Relaxed surfaces of SmAlO3 (R-3c)

Miller indices refer to the conventional cell with roughly a = 5.3 Å, c = 12.8 Å. A slab's termination, or an adsorbate's site, needn't be the most stable one. Unless it was free, the lattice is the bulk crystal's, which may come from another functional.

A (12-32) slab (14 Al, 42 O and 14 Sm atoms), relaxed in r2SCAN with the first 26 atoms held:
70
Lattice="7.4618 0 0 -3.6111 8.3059 0 0 0 27.1891" pbc="T T F"
O 1.905 4.927 11.623
O -0.242 0.678 11.82
Al 0.04 5.027 11.919
Al 3.771 5.027 11.919
O 3.933 1.071 12.018
O -1.826 5.127 12.215
O 0.282 6.79 12.559
Sm 1.865 2.541 12.757
Sm 5.596 2.541 12.757
O 3.569 6.597 12.954
O -1.786 8.26 13.298
O 3.529 4.011 13.496
Al 3.691 0.054 13.595
Al 7.422 0.054 13.595
O 0.242 4.404 13.693
O 5.556 0.154 13.891
O 0.202 1.818 14.235
Sm -1.826 5.874 14.432
Sm 1.905 5.874 14.432
O 3.489 1.624 14.63
O 5.596 3.288 14.974
O -0.162 7.344 15.171
Al 0 3.388 15.27
Al 3.731 3.388 15.27
O 4.013 7.737 15.369
O 1.865 3.488 15.567
O -0.754 7.274 7.311
Sm 2.058 0.913 7.88
O 4.109 5.101 8.075
O 3.508 2.429 8.559
O 0.336 2.77 8.633
Al 0.168 6.816 8.673
O 1.897 6.537 8.782
Al 3.675 6.607 8.769
Sm 5.641 3.821 9.129
O -3.192 8.256 9.079
Sm 2.098 4.099 9.38
O -0.084 8.235 9.704
O -0.399 5.614 9.895
O 5.656 1.573 10.015
Al 0.02 1.725 10.198
Al 3.809 1.684 10.249
O 1.872 1.722 10.535
O 3.886 6.178 10.481
O 4.004 3.48 10.874
Sm -1.808 7.504 11.138
Sm 1.959 7.572 11.119
O -0.153 3.268 11.304
O 3.924 5.147 15.885
Sm 1.812 0.843 16.07
Sm 5.579 0.911 16.051
O -0.233 4.934 16.315
O -0.115 2.236 16.708
O 1.899 6.693 16.654
Al -0.038 6.731 16.941
Al 3.751 6.689 16.991
O -1.885 6.842 17.175
O 4.169 2.801 17.295
O 3.855 0.18 17.485
Sm 1.673 4.315 17.81
O 6.963 0.158 18.11
Sm -1.87 4.594 18.06
Al 0.096 1.808 18.421
O 1.873 1.878 18.407
Al 3.603 1.599 18.516
O 3.435 5.645 18.556
O 0.263 5.986 18.63
O -0.338 3.314 19.114
Sm 1.713 7.501 19.309
O 4.524 1.141 19.878
